Relaxed structures from a DFT study of Sb substituting for Si at the (211) twin boundary in C11b MoSi2

They can include metastable forms and reference structures, such as a clean host or a free molecule. Learned potentials proposed many of the starting structures, and made any amorphous part.

A periodic cell (Mo54SbSi107), relaxed in r2SCAN with the first 27 atoms held:
162
Lattice="9.3072 3.9741 0 -2.8638 7.9482 0 0 0 25.7905" pbc="T T T"
Si 2.416 1.408 0
Mo 4.375 2.888 0
Si -0.39 4.099 0
Si 6.769 4.099 0
Si 4.564 5.382 0
Mo -0.637 6.862 0
Mo 6.523 6.862 0
Si 1.757 8.073 0
Si 6.712 9.357 0
Si 1.405 5.664 1.226
Si 8.564 5.664 1.226
Si 3.553 9.638 1.226
Mo 1.447 3.079 1.564
Mo 3.594 7.053 1.564
Mo 5.742 11.027 1.564
Si 3.587 4.451 1.991
Si -1.425 8.425 1.991
Si 5.735 8.425 1.991
Si 3.587 4.451 23.8
Si -1.425 8.425 23.8
Si 5.735 8.425 23.8
Mo 1.447 3.079 24.226
Mo 3.594 7.053 24.226
Mo 5.742 11.027 24.226
Si 1.405 5.664 24.564
Si 8.564 5.664 24.564
Si 3.553 9.638 24.564
Si 3.614 1.919 2.44
Si -1.397 5.893 2.44
Si 5.762 5.893 2.439
Mo 5.718 3.321 2.94
Mo 0.707 7.295 2.941
Mo 7.867 7.295 2.941
Si 0.691 4.713 3.419
Si 7.851 4.713 3.418
Si 2.839 8.687 3.419
Si 0.723 2.185 3.842
Si 2.871 6.158 3.841
Si 5.019 10.133 3.841
Mo 2.864 3.579 4.326
Mo -2.147 7.553 4.326
Mo 5.012 7.553 4.325
Si 5.006 4.989 4.819
Si -0.007 8.963 4.823
Si 7.154 8.964 4.822
Si 5.019 2.45 5.244
Si 0.007 6.424 5.247
Si 7.167 6.425 5.245
Mo 0.002 3.845 5.745
Mo 7.16 3.844 5.74
Mo 2.149 7.818 5.744
Si -0.003 1.265 6.206
Si 2.145 5.24 6.206
Si 4.294 9.213 6.203
Si 2.149 2.705 6.671
Si 4.297 6.681 6.67
Si 6.444 10.655 6.673
Mo 4.293 4.1 7.133
Mo -0.718 8.075 7.14
Mo 6.44 8.076 7.136
Si -0.726 5.496 7.637
Si 6.438 5.495 7.628
Si 1.424 9.466 7.632
Si -0.712 2.957 8.059
Si 6.449 2.954 8.054
Si 1.434 6.931 8.059
Mo 8.587 4.364 8.543
Mo 1.434 4.368 8.552
Mo 3.577 8.34 8.551
Si 1.42 1.788 9.035
Si 3.579 5.76 9.027
Si 5.72 9.733 9.036
Si 3.609 3.225 9.451
Si -1.417 7.203 9.48
Si 5.749 7.204 9.458
Mo -1.425 4.625 9.945
Mo 5.74 4.623 9.93
Mo 0.72 8.606 9.954
Si 0.693 6.007 10.431
Si 7.836 6.032 10.429
Si 2.831 10.002 10.447
Si 0.71 3.49 10.894
Si 7.854 3.495 10.879
Si 2.859 7.467 10.872
Mo 0.65 0.906 11.291
Mo 2.872 4.854 11.303
Mo 4.981 8.822 11.315
Si 2.892 2.341 11.679
Si -2.224 6.212 11.681
Si 5.053 6.246 11.659
Si -0.264 2.561 12.895
Si 4.717 3.836 12.894
Mo -0.022 5.02 12.894
Mo 7.077 5.056 12.894
Si 2.06 6.479 12.895
Sb -0.27 7.773 12.895
Si 6.84 7.798 12.895
Mo 2.157 9.029 12.894
Si 4.072 10.517 12.895
Si 2.893 2.342 14.11
Si -2.223 6.211 14.11
Si 5.052 6.246 14.131
Mo 0.65 0.906 14.499
Mo 2.871 4.854 14.487
Mo 4.981 8.822 14.474
Si 0.711 3.49 14.896
Si 7.854 3.495 14.911
Si 2.859 7.467 14.918
Si 2.831 10.002 15.344
Si 0.692 6.007 15.359
Si 7.836 6.032 15.361
Mo -1.425 4.625 15.845
Mo 0.72 8.606 15.836
Mo 5.74 4.623 15.859
Si 3.609 3.226 16.339
Si -1.417 7.203 16.311
Si 5.749 7.204 16.332
Si 1.421 1.788 16.755
Si 3.579 5.76 16.762
Si 5.72 9.733 16.754
Mo 1.434 4.368 17.237
Mo 8.587 4.364 17.246
Mo 3.577 8.34 17.238
Si -0.712 2.957 17.732
Si 6.449 2.954 17.736
Si 1.435 6.931 17.73
Si -0.726 5.496 18.153
Si 6.437 5.495 18.162
Si 1.424 9.466 18.158
Mo -0.717 8.075 18.65
Mo 4.293 4.1 18.657
Mo 6.44 8.076 18.654
Si 2.149 2.705 19.119
Si 4.297 6.681 19.12
Si 6.444 10.655 19.118
Si -0.002 1.265 19.584
Si 2.146 5.24 19.584
Si 4.295 9.214 19.587
Mo 0.002 3.845 20.045
Mo 7.16 3.844 20.05
Mo 2.15 7.818 20.046
Si 5.019 2.45 20.545
Si 0.007 6.425 20.543
Si 7.168 6.425 20.545
Si 5.006 4.99 20.971
Si -0.006 8.963 20.967
Si 7.154 8.964 20.968
Mo 2.865 3.579 21.465
Mo -2.147 7.554 21.464
Mo 5.013 7.553 21.465
Si 0.724 2.185 21.948
Si 2.871 6.158 21.949
Si 5.019 10.133 21.949
Si 0.692 4.713 22.37
Si 7.851 4.713 22.371
Si 2.839 8.687 22.371
Mo 0.707 7.295 22.849
Mo 7.867 7.295 22.85
Mo 5.719 3.321 22.85
Si 3.614 1.919 23.35
Si -1.397 5.893 23.35
Si 5.763 5.893 23.351

A periodic cell (Mo54SbSi107), relaxed in r2SCAN with the first 27 atoms held:
162
Lattice="9.3072 3.9741 0 -2.8638 7.9482 0 0 0 25.7905" pbc="T T T"
Si 2.416 1.408 0
Mo 4.375 2.888 0
Si -0.39 4.099 0
Si 6.769 4.099 0
Si 4.564 5.382 0
Mo -0.637 6.862 0
Mo 6.523 6.862 0
Si 1.757 8.073 0
Si 6.712 9.357 0
Si 1.405 5.664 1.226
Si 8.564 5.664 1.226
Si 3.553 9.638 1.226
Mo 1.447 3.079 1.564
Mo 3.594 7.053 1.564
Mo 5.742 11.027 1.564
Si 3.587 4.451 1.991
Si -1.425 8.425 1.991
Si 5.735 8.425 1.991
Si 3.587 4.451 23.8
Si -1.425 8.425 23.8
Si 5.735 8.425 23.8
Mo 1.447 3.079 24.226
Mo 3.594 7.053 24.226
Mo 5.742 11.027 24.226
Si 1.405 5.664 24.564
Si 8.564 5.664 24.564
Si 3.553 9.638 24.564
Si 3.614 1.919 2.436
Si -1.398 5.893 2.438
Si 5.763 5.894 2.435
Mo 5.718 3.322 2.936
Mo 0.707 7.295 2.938
Mo 7.866 7.296 2.938
Si 0.69 4.713 3.416
Si 7.85 4.714 3.416
Si 2.839 8.687 3.414
Si 0.722 2.185 3.839
Si 2.87 6.158 3.837
Si 5.018 10.133 3.839
Mo 2.863 3.579 4.321
Mo -2.149 7.553 4.322
Mo 5.011 7.555 4.321
Si 5.007 4.992 4.81
Si -0.008 8.964 4.816
Si 7.151 8.965 4.818
Si 5.018 2.452 5.237
Si 0.004 6.425 5.241
Si 7.165 6.426 5.242
Mo 0 3.845 5.74
Mo 7.158 3.845 5.737
Mo 2.149 7.818 5.736
Si -0.006 1.265 6.202
Si 2.144 5.239 6.196
Si 4.293 9.214 6.201
Si 2.144 2.706 6.665
Si 4.296 6.682 6.663
Si 6.441 10.656 6.668
Mo 4.293 4.107 7.118
Mo -0.724 8.075 7.127
Mo 6.438 8.077 7.131
Si -0.729 5.498 7.626
Si 6.432 5.498 7.628
Si 1.427 9.465 7.61
Si -0.719 2.956 8.05
Si 6.447 2.956 8.047
Si 1.435 6.923 8.043
Mo 1.429 4.364 8.549
Mo 8.582 4.365 8.546
Mo 3.58 8.342 8.545
Si 1.412 1.78 9.028
Si 3.57 5.774 9.03
Si 5.71 9.736 9.032
Si 3.62 3.252 9.398
Si -1.418 7.203 9.463
Si 5.744 7.206 9.461
Mo -1.438 4.632 9.931
Mo 5.732 4.628 9.927
Mo 0.735 8.581 9.88
Si 0.687 6.041 10.43
Si 7.824 6.021 10.433
Si 2.84 9.992 10.423
Si 0.614 3.532 10.857
Si 7.845 3.481 10.885
Si 2.856 7.474 10.908
Mo 0.636 0.859 11.316
Mo 2.838 4.916 11.312
Mo 4.995 8.831 11.32
Si -2.14 6.25 11.67
Si 5.033 6.245 11.669
Sb 2.856 2.289 11.787
Si -0.267 2.558 12.902
Mo -0.083 5.053 12.904
Mo 7.093 5.055 12.905
Si 1.891 6.532 12.909
Si 6.825 7.811 12.882
Mo 2.134 8.997 12.943
Si 4.052 10.503 12.889
Si -0.359 7.703 13.034
Si 4.773 3.911 13.078
Si -2.152 6.23 14.132
Si 5.039 6.28 14.125
Si 2.856 2.296 14.283
Mo 0.686 0.878 14.487
Mo 2.843 4.867 14.501
Mo 4.998 8.835 14.475
Si 0.69 3.496 14.907
Si 7.866 3.484 14.903
Si 2.858 7.457 14.91
Si 0.682 6.019 15.37
Si 7.837 6.024 15.356
Si 2.829 9.993 15.35
Mo 5.729 4.619 15.838
Mo -1.423 4.62 15.863
Mo 0.724 8.582 15.874
Si -1.417 7.194 16.34
Si 5.75 7.203 16.334
Si 3.614 3.24 16.384
Si 1.416 1.78 16.772
Si 3.571 5.765 16.765
Si 5.717 9.73 16.759
Mo 8.584 4.362 17.242
Mo 3.58 8.336 17.243
Mo 1.43 4.36 17.253
Si -0.715 2.952 17.741
Si 6.448 2.954 17.736
Si 1.437 6.922 17.749
Si -0.726 5.49 18.167
Si 6.435 5.492 18.166
Si 1.427 9.459 18.176
Mo 4.297 4.101 18.666
Mo -0.721 8.072 18.663
Mo 6.439 8.072 18.658
Si 2.147 2.702 19.13
Si 4.297 6.679 19.126
Si 6.443 10.652 19.124
Si -0.004 1.262 19.591
Si 2.145 5.236 19.595
Si 4.294 9.212 19.59
Mo 0 3.841 20.052
Mo 7.16 3.842 20.05
Mo 2.15 7.816 20.053
Si 7.166 6.423 20.549
Si 5.02 2.449 20.553
Si 0.006 6.422 20.551
Si 5.008 4.989 20.979
Si -0.006 8.961 20.976
Si 7.153 8.962 20.973
Mo 2.865 3.578 21.469
Mo -2.148 7.552 21.468
Mo 5.012 7.553 21.468
Si 0.723 2.183 21.953
Si 2.871 6.157 21.954
Si 5.019 10.132 21.952
Si 0.691 4.712 22.375
Si 7.851 4.712 22.374
Si 2.839 8.686 22.376
Mo 5.719 3.321 22.853
Mo 0.707 7.294 22.852
Mo 7.867 7.294 22.852
Si 3.615 1.918 23.355
Si -1.397 5.893 23.354
Si 5.763 5.893 23.356

A periodic cell (Mo54SbSi107), relaxed in r2SCAN with the first 27 atoms held:
162
Lattice="9.3072 3.9741 0 -2.8638 7.9482 0 0 0 25.7905" pbc="T T T"
Si 2.416 1.408 0
Mo 4.375 2.888 0
Si -0.39 4.099 0
Si 6.769 4.099 0
Si 4.564 5.382 0
Mo -0.637 6.862 0
Mo 6.523 6.862 0
Si 1.757 8.073 0
Si 6.712 9.357 0
Si 1.405 5.664 1.226
Si 8.564 5.664 1.226
Si 3.553 9.638 1.226
Mo 1.447 3.079 1.564
Mo 3.594 7.053 1.564
Mo 5.742 11.027 1.564
Si 3.587 4.451 1.991
Si -1.425 8.425 1.991
Si 5.735 8.425 1.991
Si 3.587 4.451 23.8
Si -1.425 8.425 23.8
Si 5.735 8.425 23.8
Mo 1.447 3.079 24.226
Mo 3.594 7.053 24.226
Mo 5.742 11.027 24.226
Si 1.405 5.664 24.564
Si 8.564 5.664 24.564
Si 3.553 9.638 24.564
Si 3.615 1.92 2.436
Si -1.398 5.894 2.438
Si 5.762 5.894 2.438
Mo 5.719 3.323 2.94
Mo 0.707 7.295 2.941
Mo 7.867 7.296 2.943
Si 0.691 4.713 3.417
Si 7.85 4.714 3.418
Si 2.841 8.689 3.411
Si 0.722 2.185 3.84
Si 2.872 6.16 3.838
Si 5.019 10.134 3.84
Mo 2.864 3.58 4.325
Mo -2.148 7.554 4.328
Mo 5.011 7.555 4.326
Si 5.007 4.992 4.82
Si -0.006 8.965 4.816
Si 7.152 8.963 4.821
Si 5.02 2.455 5.241
Si 0.005 6.425 5.242
Si 7.166 6.427 5.246
Mo 0.002 3.846 5.747
Mo 7.161 3.847 5.746
Mo 2.153 7.825 5.734
Si -0.005 1.268 6.204
Si 2.151 5.233 6.197
Si 4.294 9.216 6.206
Si 2.151 2.703 6.667
Si 4.299 6.683 6.671
Si 6.442 10.656 6.668
Mo 4.294 4.106 7.134
Mo -0.718 8.074 7.138
Mo 6.437 8.078 7.138
Si -0.731 5.489 7.633
Si 6.428 5.499 7.632
Si 1.429 9.485 7.625
Si 1.463 6.95 7.988
Si -0.717 2.955 8.061
Si 6.448 2.96 8.059
Mo 1.442 4.348 8.546
Mo 8.584 4.374 8.555
Mo 3.58 8.339 8.563
Si 1.435 1.793 9.037
Si 5.706 9.732 9.04
Si 3.583 5.758 9.05
Si -1.511 7.242 9.434
Si 3.618 3.24 9.475
Si 5.741 7.197 9.468
Mo -1.466 4.595 9.948
Mo 5.747 4.628 9.94
Mo 0.738 8.66 9.919
Si 2.841 10.014 10.445
Si 7.841 6.021 10.456
Sb 0.662 6.077 10.504
Si 0.734 3.409 10.928
Si 7.865 3.497 10.907
Si 2.944 7.501 10.953
Mo 0.704 0.886 11.34
Mo 5.005 8.848 11.332
Mo 2.906 4.84 11.363
Si 2.92 2.268 11.7
Si 5.072 6.247 11.685
Si -2.155 6.254 11.709
Si -0.272 2.556 12.927
Mo 7.085 5.051 12.907
Si 6.834 7.815 12.916
Mo 2.087 9.02 12.912
Si 4.036 10.511 12.904
Si 4.702 3.83 12.96
Mo -0.069 5.044 12.953
Si 1.937 6.527 12.964
Si -0.321 7.826 13.017
Si 2.873 2.283 14.131
Si -2.141 6.255 14.125
Si 5.03 6.251 14.131
Mo 0.686 0.89 14.49
Mo 2.851 4.853 14.496
Mo 4.986 8.834 14.475
Si 0.706 3.483 14.92
Si 7.862 3.487 14.907
Si 2.865 7.466 14.936
Si 0.674 6.021 15.36
Si 7.833 6.023 15.362
Si 2.824 9.997 15.354
Mo 5.73 4.617 15.848
Mo 0.717 8.592 15.846
Mo -1.433 4.622 15.854
Si 3.599 3.221 16.34
Si -1.42 7.199 16.336
Si 5.746 7.202 16.332
Si 1.42 1.782 16.764
Si 3.57 5.754 16.767
Si 5.714 9.73 16.757
Mo 1.426 4.362 17.245
Mo 8.583 4.362 17.243
Mo 3.574 8.337 17.244
Si -0.717 2.953 17.736
Si 6.444 2.952 17.736
Si 1.431 6.926 17.738
Si -0.729 5.49 18.162
Si 6.431 5.491 18.162
Si 1.421 9.463 18.164
Mo 4.29 4.098 18.658
Mo -0.722 8.072 18.657
Mo 6.436 8.072 18.657
Si 2.145 2.703 19.123
Si 4.294 6.678 19.123
Si 6.44 10.651 19.121
Si -0.006 1.262 19.587
Si 2.143 5.237 19.59
Si 4.291 9.211 19.59
Mo -0.001 3.842 20.049
Mo 7.158 3.842 20.049
Mo 2.147 7.816 20.049
Si 5.017 2.448 20.548
Si 0.005 6.422 20.547
Si 7.164 6.423 20.547
Si 5.004 4.987 20.972
Si -0.008 8.961 20.972
Si 7.152 8.962 20.971
Mo 2.863 3.578 21.466
Mo -2.149 7.552 21.466
Mo 5.011 7.552 21.467
Si 0.722 2.183 21.95
Si 2.87 6.157 21.951
Si 5.018 10.131 21.951
Si 0.69 4.712 22.373
Si 7.849 4.712 22.372
Si 2.838 8.686 22.373
Mo 5.718 3.32 22.851
Mo 0.706 7.294 22.851
Mo 7.866 7.294 22.85
Si 3.614 1.918 23.352
Si -1.398 5.892 23.352
Si 5.762 5.892 23.352

A periodic cell (Mo54SbSi107), relaxed in r2SCAN with the first 27 atoms held:
162
Lattice="9.3072 3.9741 0 -2.8638 7.9482 0 0 0 25.7905" pbc="T T T"
Si 2.416 1.408 0
Mo 4.375 2.888 0
Si -0.39 4.099 0
Si 6.769 4.099 0
Si 4.564 5.382 0
Mo -0.637 6.862 0
Mo 6.523 6.862 0
Si 1.757 8.073 0
Si 6.712 9.357 0
Si 1.405 5.664 1.226
Si 8.564 5.664 1.226
Si 3.553 9.638 1.226
Mo 1.447 3.079 1.564
Mo 3.594 7.053 1.564
Mo 5.742 11.027 1.564
Si 3.587 4.451 1.991
Si -1.425 8.425 1.991
Si 5.735 8.425 1.991
Si 3.587 4.451 23.8
Si -1.425 8.425 23.8
Si 5.735 8.425 23.8
Mo 1.447 3.079 24.226
Mo 3.594 7.053 24.226
Mo 5.742 11.027 24.226
Si 1.405 5.664 24.564
Si 8.564 5.664 24.564
Si 3.553 9.638 24.564
Si 3.617 1.92 2.437
Si -1.394 5.895 2.437
Si 5.765 5.894 2.436
Mo 5.723 3.323 2.938
Mo 0.711 7.297 2.941
Mo 7.871 7.298 2.94
Si 0.695 4.715 3.418
Si 7.856 4.716 3.416
Si 2.843 8.688 3.416
Si 0.728 2.187 3.84
Si 2.876 6.16 3.84
Si 5.025 10.135 3.837
Mo 2.87 3.582 4.325
Mo -2.141 7.557 4.324
Mo 5.017 7.556 4.323
Si 5.013 4.992 4.817
Si 0.001 8.967 4.819
Si 7.161 8.967 4.818
Si 5.028 2.451 5.237
Si 0.015 6.429 5.244
Si 7.175 6.429 5.242
Mo 0.011 3.85 5.744
Mo 7.171 3.85 5.739
Mo 2.16 7.822 5.745
Si 0.008 1.271 6.204
Si 2.152 5.242 6.204
Si 4.307 9.222 6.195
Si 2.157 2.711 6.669
Si 4.311 6.686 6.659
Si 6.457 10.661 6.666
Mo 4.305 4.101 7.131
Mo -0.709 8.082 7.135
Mo 6.451 8.081 7.131
Si -0.714 5.5 7.629
Si 6.452 5.501 7.627
Si 1.433 9.478 7.628
Si 6.469 2.966 8.043
Si -0.703 2.962 8.054
Si 1.443 6.938 8.054
Mo 3.61 8.364 8.533
Mo 1.444 4.374 8.559
Mo 8.604 4.376 8.553
Si 1.427 1.8 9.033
Si 3.608 5.71 8.984
Si 5.746 9.751 9.03
Si 3.6 3.235 9.483
Si -1.405 7.217 9.457
Si 5.774 7.213 9.464
Mo -1.415 4.625 9.927
Mo 5.753 4.636 9.933
Mo 0.711 8.627 9.927
Si 0.623 5.987 10.444
Si 7.864 6.029 10.436
Si 2.86 10.085 10.409
Si 0.72 3.486 10.908
Si 7.901 3.5 10.913
Sb 2.886 7.446 10.973
Mo 0.712 0.897 11.318
Mo 5.084 8.879 11.334
Mo 2.848 4.817 11.369
Si 2.893 2.279 11.695
Si 5.197 6.228 11.726
Si -2.083 6.265 11.667
Si -0.26 2.551 12.89
Mo -0.11 5.037 12.903
Mo 7.11 5.037 12.912
Si -0.366 7.835 12.914
Si 4.02 10.503 12.89
Si 4.672 3.829 12.985
Si 6.842 7.814 12.977
Mo 2.026 9.053 12.985
Si 1.775 6.506 13.071
Si -2.158 6.248 14.127
Si 4.978 6.245 14.12
Si 2.851 2.277 14.152
Mo 0.679 0.882 14.472
Mo 2.82 4.845 14.513
Mo 4.969 8.833 14.483
Si 0.678 3.474 14.916
Si 7.844 3.479 14.905
Si 2.85 7.471 14.947
Si 7.814 6.016 15.349
Si 0.651 6.008 15.398
Si 2.808 10.001 15.366
Mo -1.45 4.613 15.844
Mo 5.712 4.619 15.848
Mo 0.7 8.588 15.868
Si 3.582 3.218 16.349
Si -1.435 7.197 16.332
Si 5.727 7.194 16.331
Si 1.404 1.775 16.762
Si 3.554 5.751 16.774
Si 5.698 9.726 16.758
Mo 1.407 4.356 17.25
Mo 8.57 4.358 17.237
Mo 3.561 8.334 17.252
Si -0.731 2.948 17.736
Si 6.431 2.951 17.739
Si 1.419 6.923 17.747
Si -0.744 5.486 18.165
Si 6.419 5.488 18.162
Si 1.407 9.461 18.169
Mo 4.279 4.095 18.662
Mo -0.737 8.067 18.66
Mo 6.426 8.069 18.656
Si 2.134 2.698 19.127
Si 4.284 6.675 19.127
Si 6.429 10.649 19.122
Si -0.016 1.259 19.588
Si 2.132 5.233 19.593
Si 4.282 9.209 19.592
Mo 7.149 3.84 20.049
Mo -0.011 3.838 20.05
Mo 2.138 7.813 20.053
Si -0.004 6.419 20.549
Si 7.156 6.42 20.547
Si 5.009 2.446 20.55
Si 4.997 4.986 20.974
Si -0.016 8.959 20.973
Si 7.144 8.96 20.971
Mo 2.857 3.575 21.468
Mo -2.156 7.55 21.467
Mo 5.005 7.55 21.467
Si 0.716 2.181 21.952
Si 2.864 6.155 21.953
Si 5.013 10.13 21.952
Si 0.685 4.71 22.374
Si 7.845 4.711 22.373
Si 2.834 8.684 22.375
Mo 5.714 3.319 22.851
Mo 0.702 7.292 22.851
Mo 7.862 7.293 22.851
Si 3.611 1.917 23.353
Si -1.401 5.891 23.352
Si 5.759 5.891 23.353

A periodic cell (Mo54SbSi107), relaxed in r2SCAN with the first 27 atoms held:
162
Lattice="9.3072 3.9741 0 -2.8638 7.9482 0 0 0 25.7905" pbc="T T T"
Si 2.416 1.408 0
Mo 4.375 2.888 0
Si -0.39 4.099 0
Si 6.769 4.099 0
Si 4.564 5.382 0
Mo -0.637 6.862 0
Mo 6.523 6.862 0
Si 1.757 8.073 0
Si 6.712 9.357 0
Si 1.405 5.664 1.226
Si 8.564 5.664 1.226
Si 3.553 9.638 1.226
Mo 1.447 3.079 1.564
Mo 3.594 7.053 1.564
Mo 5.742 11.027 1.564
Si 3.587 4.451 1.991
Si -1.425 8.425 1.991
Si 5.735 8.425 1.991
Si 3.587 4.451 23.8
Si -1.425 8.425 23.8
Si 5.735 8.425 23.8
Mo 1.447 3.079 24.226
Mo 3.594 7.053 24.226
Mo 5.742 11.027 24.226
Si 1.405 5.664 24.564
Si 8.564 5.664 24.564
Si 3.553 9.638 24.564
Si 3.616 1.92 2.433
Si -1.398 5.893 2.436
Si 5.761 5.893 2.438
Mo 5.718 3.321 2.942
Mo 0.707 7.295 2.94
Mo 7.866 7.294 2.943
Si 0.691 4.711 3.415
Si 7.849 4.712 3.418
Si 2.839 8.687 3.417
Si 0.724 2.18 3.833
Si 2.871 6.159 3.84
Si 5.017 10.133 3.84
Mo 2.863 3.581 4.324
Mo -2.149 7.552 4.325
Mo 5.011 7.554 4.329
Si 5.003 4.99 4.821
Si -0.002 8.969 4.808
Si 7.149 8.961 4.817
Si 5.017 2.452 5.244
Si 0.01 6.427 5.233
Si 7.163 6.422 5.244
Mo 0.004 3.836 5.74
Mo 7.157 3.845 5.748
Mo 2.149 7.818 5.744
Si -0.006 1.267 6.204
Si 2.149 5.238 6.205
Si 4.287 9.212 6.205
Si 2.154 2.708 6.665
Si 4.291 6.68 6.674
Si 6.436 10.656 6.663
Mo 4.29 4.104 7.14
Mo -0.707 8.092 7.105
Mo 6.437 8.077 7.143
Si -0.699 5.432 7.567
Si 6.422 5.5 7.634
Si 1.427 9.475 7.636
Si -0.726 2.951 8.072
Si 6.434 2.961 8.061
Si 1.448 6.93 8.057
Mo 1.433 4.369 8.567
Mo 8.561 4.386 8.552
Mo 3.57 8.33 8.559
Si 5.634 9.69 9.033
Si 1.424 1.866 9.052
Si 3.578 5.757 9.052
Si 3.621 3.236 9.483
Sb -1.407 7.167 9.513
Si 5.748 7.191 9.48
Mo 5.74 4.626 9.947
Mo -1.429 4.57 9.982
Mo 0.769 8.631 9.954
Si 0.778 5.973 10.509
Si 7.835 6.023 10.473
Si 2.842 10.01 10.462
Si 0.71 3.483 10.944
Si 7.858 3.497 10.921
Si 2.865 7.463 10.919
Mo 2.876 4.853 11.345
Mo 4.976 8.828 11.332
Mo 0.678 0.929 11.386
Si 2.903 2.281 11.697
Si 5.038 6.245 11.685
Si -2.201 6.182 11.83
Si -0.28 2.577 12.946
Si 4.695 3.833 12.94
Mo -0.063 5.057 12.92
Mo 7.08 5.051 12.912
Si 1.893 6.531 12.915
Si 6.824 7.789 12.922
Mo 2.077 9.024 12.91
Si 4.026 10.507 12.912
Si -0.326 7.817 12.97
Si 2.877 2.28 14.131
Si 5.026 6.251 14.134
Si -2.134 6.272 14.17
Mo 0.69 0.896 14.498
Mo 2.849 4.861 14.48
Mo 4.99 8.835 14.476
Si 0.712 3.496 14.916
Si 7.861 3.492 14.91
Si 2.856 7.464 14.907
Si 0.677 6.026 15.354
Si 7.838 6.025 15.369
Si 2.824 9.998 15.353
Mo -1.429 4.625 15.859
Mo 5.733 4.621 15.852
Mo 0.72 8.596 15.85
Si 3.6 3.228 16.333
Si -1.411 7.208 16.348
Si 5.747 7.204 16.333
Si 1.422 1.789 16.764
Si 3.57 5.759 16.758
Si 5.715 9.733 16.76
Mo 1.429 4.366 17.243
Mo 8.585 4.365 17.247
Mo 3.576 8.339 17.239
Si -0.714 2.955 17.74
Si 6.445 2.954 17.736
Si 1.434 6.929 17.736
Si -0.726 5.493 18.164
Si 6.432 5.494 18.162
Si 1.422 9.467 18.162
Mo 4.291 4.101 18.657
Mo -0.72 8.076 18.661
Mo 6.438 8.075 18.658
Si 2.147 2.706 19.123
Si 4.295 6.68 19.121
Si 6.442 10.654 19.123
Si -0.004 1.265 19.589
Si 2.145 5.239 19.588
Si 4.292 9.213 19.587
Mo 0.001 3.844 20.05
Mo 7.159 3.843 20.05
Mo 2.148 7.818 20.049
Si 5.017 2.45 20.547
Si 0.006 6.424 20.548
Si 7.165 6.424 20.547
Si 5.005 4.989 20.971
Si -0.006 8.964 20.973
Si 7.152 8.963 20.972
Mo 2.864 3.579 21.467
Mo -2.148 7.553 21.467
Mo 5.011 7.553 21.467
Si 0.722 2.184 21.951
Si 2.87 6.158 21.95
Si 5.018 10.132 21.95
Si 0.691 4.713 22.373
Si 7.85 4.713 22.373
Si 2.839 8.687 22.372
Mo 5.718 3.321 22.851
Mo 0.707 7.295 22.851
Mo 7.866 7.295 22.851
Si 3.614 1.919 23.352
Si -1.398 5.893 23.352
Si 5.761 5.893 23.351
